Relaxed structures from a DFT study of N2 adsorbed on Ru(0001) precovered with 11.8 F per nm²

They can include metastable forms and reference structures, such as a clean host or a free molecule. Learned potentials proposed many of the starting structures, and made any amorphous part.

A slab (F12N2Ru64), relaxed in rev-vdW-DF2 with the first 32 atoms held:
78
Lattice="10.8425 0 0 -5.4212 9.3898 0 0 0 25" pbc="T T F"
Ru 0 1.565 6
Ru 2.711 1.565 6
Ru 5.421 1.565 6
Ru 8.132 1.565 6
Ru -1.355 3.912 6
Ru 1.355 3.912 6
Ru 4.066 3.912 6
Ru 6.777 3.912 6
Ru -2.711 6.26 6
Ru 0 6.26 6
Ru 2.711 6.26 6
Ru 5.421 6.26 6
Ru -4.066 8.607 6
Ru -1.355 8.607 6
Ru 1.355 8.607 6
Ru 4.066 8.607 6
Ru 1.355 0.783 8.138
Ru 4.066 0.783 8.138
Ru 6.777 0.783 8.138
Ru 9.487 0.783 8.138
Ru 0 3.13 8.138
Ru 2.711 3.13 8.138
Ru 5.421 3.13 8.138
Ru 8.132 3.13 8.138
Ru -1.355 5.477 8.138
Ru 1.355 5.477 8.138
Ru 4.066 5.477 8.138
Ru 6.777 5.477 8.138
Ru -2.711 7.825 8.138
Ru 0 7.825 8.138
Ru 2.711 7.825 8.138
Ru 5.421 7.825 8.138
Ru 0.002 1.572 10.292
Ru 2.714 1.563 10.272
Ru 5.426 1.566 10.272
Ru 8.131 1.558 10.272
Ru -1.344 3.916 10.272
Ru 1.353 3.913 10.271
Ru 4.069 3.909 10.273
Ru 6.772 3.913 10.274
Ru -2.703 6.254 10.294
Ru 0.003 6.253 10.273
Ru 2.706 6.254 10.297
Ru 5.424 6.257 10.283
Ru -4.062 8.609 10.284
Ru -1.35 8.607 10.276
Ru 1.355 8.609 10.275
Ru 4.065 8.608 10.278
Ru 1.366 0.784 12.333
Ru 4.032 0.764 12.321
Ru 6.829 0.759 12.333
Ru 9.485 0.782 12.322
Ru 0.004 3.135 12.343
Ru 2.714 3.131 12.325
Ru 8.143 3.133 12.348
Ru 5.425 3.174 12.322
Ru -1.348 5.475 12.343
Ru 1.352 5.472 12.349
Ru 4.071 5.469 12.332
Ru 6.776 5.475 12.324
Ru -2.706 7.826 12.325
Ru 0.005 7.823 12.33
Ru 2.71 7.83 12.329
Ru 5.418 7.827 12.329
F 5.449 1.562 13.842
F 2.808 0.078 13.929
F -0.017 0.16 13.921
F -3.945 6.962 13.918
F 3.926 6.964 13.923
F 8.007 0.093 13.963
F 5.442 4.547 13.952
F 0.012 2.999 14.233
F 2.858 3.058 14.212
F 1.464 5.54 14.227
F -1.465 5.555 14.234
F 0.004 7.982 14.216
N 8.06 3.089 14.391
N 7.992 3.051 15.496

A slab (F12N2Ru64), relaxed in rev-vdW-DF2 with the first 32 atoms held:
78
Lattice="10.8425 0 0 -5.4212 9.3898 0 0 0 25" pbc="T T F"
Ru 0 1.565 6
Ru 2.711 1.565 6
Ru 5.421 1.565 6
Ru 8.132 1.565 6
Ru -1.355 3.912 6
Ru 1.355 3.912 6
Ru 4.066 3.912 6
Ru 6.777 3.912 6
Ru -2.711 6.26 6
Ru 0 6.26 6
Ru 2.711 6.26 6
Ru 5.421 6.26 6
Ru -4.066 8.607 6
Ru -1.355 8.607 6
Ru 1.355 8.607 6
Ru 4.066 8.607 6
Ru 1.355 0.783 8.138
Ru 4.066 0.783 8.138
Ru 6.777 0.783 8.138
Ru 9.487 0.783 8.138
Ru 0 3.13 8.138
Ru 2.711 3.13 8.138
Ru 5.421 3.13 8.138
Ru 8.132 3.13 8.138
Ru -1.355 5.477 8.138
Ru 1.355 5.477 8.138
Ru 4.066 5.477 8.138
Ru 6.777 5.477 8.138
Ru -2.711 7.825 8.138
Ru 0 7.825 8.138
Ru 2.711 7.825 8.138
Ru 5.421 7.825 8.138
Ru 0.001 1.563 10.291
Ru 2.712 1.57 10.295
Ru 5.423 1.563 10.293
Ru 8.133 1.561 10.264
Ru -1.354 3.909 10.261
Ru 1.354 3.913 10.284
Ru 4.071 3.912 10.284
Ru 6.78 3.909 10.262
Ru -2.709 6.256 10.291
Ru 0.001 6.26 10.284
Ru 2.712 6.254 10.267
Ru 5.424 6.258 10.282
Ru -4.071 8.604 10.29
Ru -1.35 8.605 10.291
Ru 1.35 8.611 10.282
Ru 4.072 8.612 10.28
Ru 1.345 0.787 12.32
Ru 4.07 0.788 12.322
Ru 2.709 3.142 12.342
Ru 8.137 3.13 12.264
Ru 1.37 5.481 12.329
Ru 4.053 5.48 12.326
Ru -2.711 7.818 12.312
Ru 0.001 7.824 12.335
Ru 2.71 7.807 12.346
Ru 5.416 7.819 12.337
Ru 6.785 0.759 12.352
Ru 9.482 0.761 12.356
Ru 0.017 3.133 12.356
Ru 5.413 3.134 12.351
Ru -1.335 5.489 12.353
Ru 6.761 5.486 12.355
F 1.287 2.514 13.945
F 4.131 2.516 13.938
F -1.209 3.993 13.917
F 6.624 3.995 13.92
F -1.222 6.896 13.947
F 6.621 6.891 13.947
F -2.709 9.383 13.912
F 8.131 1.319 13.956
F 0.207 9.339 13.964
F 5.217 9.347 13.965
F 1.282 5.423 14.228
F 4.137 5.425 14.226
N 2.712 7.836 14.391
N 2.712 7.873 15.497

A slab (F12N2Ru64), relaxed in rev-vdW-DF2 with the first 32 atoms held:
78
Lattice="10.8425 0 0 -5.4212 9.3898 0 0 0 25" pbc="T T F"
Ru 0 1.565 6
Ru 2.711 1.565 6
Ru 5.421 1.565 6
Ru 8.132 1.565 6
Ru -1.355 3.912 6
Ru 1.355 3.912 6
Ru 4.066 3.912 6
Ru 6.777 3.912 6
Ru -2.711 6.26 6
Ru 0 6.26 6
Ru 2.711 6.26 6
Ru 5.421 6.26 6
Ru -4.066 8.607 6
Ru -1.355 8.607 6
Ru 1.355 8.607 6
Ru 4.066 8.607 6
Ru 1.355 0.783 8.138
Ru 4.066 0.783 8.138
Ru 6.777 0.783 8.138
Ru 9.487 0.783 8.138
Ru 0 3.13 8.138
Ru 2.711 3.13 8.138
Ru 5.421 3.13 8.138
Ru 8.132 3.13 8.138
Ru -1.355 5.477 8.138
Ru 1.355 5.477 8.138
Ru 4.066 5.477 8.138
Ru 6.777 5.477 8.138
Ru -2.711 7.825 8.138
Ru 0 7.825 8.138
Ru 2.711 7.825 8.138
Ru 5.421 7.825 8.138
Ru 0.008 1.556 10.27
Ru 2.702 1.57 10.259
Ru 5.426 1.57 10.261
Ru 8.132 1.571 10.271
Ru -1.356 3.913 10.275
Ru 1.367 3.91 10.27
Ru 4.064 3.918 10.314
Ru 6.778 3.902 10.263
Ru -2.701 6.264 10.263
Ru -0.006 6.257 10.271
Ru 2.705 6.259 10.266
Ru 5.411 6.266 10.264
Ru -4.072 8.606 10.314
Ru -1.358 8.601 10.261
Ru 1.355 8.607 10.312
Ru 4.064 8.612 10.266
Ru 4.093 0.767 12.299
Ru 9.488 0.802 12.325
Ru 6.77 0.882 12.332
Ru 0.006 3.127 12.325
Ru 8.152 3.182 12.315
Ru -1.391 5.434 12.315
Ru 1.339 5.468 12.325
Ru 6.745 5.496 12.3
Ru 4.042 5.557 12.329
Ru -0.09 7.781 12.331
Ru 2.795 7.776 12.338
Ru 5.34 7.806 12.329
Ru 1.392 0.859 12.358
Ru 2.663 3.06 12.358
Ru 5.502 3.073 12.353
Ru -2.621 7.783 12.353
F 1.412 8.575 13.736
F 4.11 3.955 13.77
F -4.081 8.548 13.77
F 2.049 1.947 14.044
F 6.615 2.256 13.986
F -2.188 4.391 14.002
F 4.003 7.079 13.968
F -1.357 7.227 13.986
F 4.3 0.648 14.188
F 9.433 0.695 14.235
F 1.403 5.569 14.235
F 6.427 5.68 14.177
N -0.065 3.169 14.419
N -0.088 3.183 15.523

A slab (F12N2Ru64), relaxed in rev-vdW-DF2 with the first 32 atoms held:
78
Lattice="10.8425 0 0 -5.4212 9.3898 0 0 0 25" pbc="T T F"
Ru 0 1.565 6
Ru 2.711 1.565 6
Ru 5.421 1.565 6
Ru 8.132 1.565 6
Ru -1.355 3.912 6
Ru 1.355 3.912 6
Ru 4.066 3.912 6
Ru 6.777 3.912 6
Ru -2.711 6.26 6
Ru 0 6.26 6
Ru 2.711 6.26 6
Ru 5.421 6.26 6
Ru -4.066 8.607 6
Ru -1.355 8.607 6
Ru 1.355 8.607 6
Ru 4.066 8.607 6
Ru 1.355 0.783 8.138
Ru 4.066 0.783 8.138
Ru 6.777 0.783 8.138
Ru 9.487 0.783 8.138
Ru 0 3.13 8.138
Ru 2.711 3.13 8.138
Ru 5.421 3.13 8.138
Ru 8.132 3.13 8.138
Ru -1.355 5.477 8.138
Ru 1.355 5.477 8.138
Ru 4.066 5.477 8.138
Ru 6.777 5.477 8.138
Ru -2.711 7.825 8.138
Ru 0 7.825 8.138
Ru 2.711 7.825 8.138
Ru 5.421 7.825 8.138
Ru 0.007 1.568 10.27
Ru 2.707 1.567 10.27
Ru 5.427 1.568 10.269
Ru 8.128 1.567 10.27
Ru -1.349 3.909 10.302
Ru 1.356 3.906 10.268
Ru 4.072 3.909 10.304
Ru 6.777 3.906 10.268
Ru -2.704 6.263 10.269
Ru -0.004 6.262 10.27
Ru 2.717 6.263 10.268
Ru 5.418 6.262 10.27
Ru -4.06 8.604 10.298
Ru -1.355 8.6 10.27
Ru 1.361 8.604 10.3
Ru 4.066 8.6 10.27
Ru 1.35 0.798 12.32
Ru 4.067 0.781 12.319
Ru 6.77 0.801 12.321
Ru 9.489 0.781 12.318
Ru 2.68 3.121 12.323
Ru 8.106 3.123 12.322
Ru -1.362 5.502 12.32
Ru 1.354 5.478 12.318
Ru 4.059 5.506 12.32
Ru 6.777 5.478 12.319
Ru -0.019 7.819 12.319
Ru 5.405 7.821 12.319
Ru 0.076 3.089 12.359
Ru 5.502 3.084 12.36
Ru -2.647 7.787 12.357
Ru 2.777 7.784 12.357
F -1.294 3.865 13.841
F 4.132 3.864 13.828
F -1.366 7.045 13.946
F 4.058 7.05 13.947
F -4.002 8.575 13.857
F 1.424 8.576 13.852
F 1.349 2.363 13.952
F 6.767 2.357 13.953
F 4.07 0.782 14.223
F 9.492 0.78 14.222
F 1.348 5.476 14.224
F 6.772 5.476 14.224
N 3.555 5.264 16.598
N 3.143 6.232 16.921
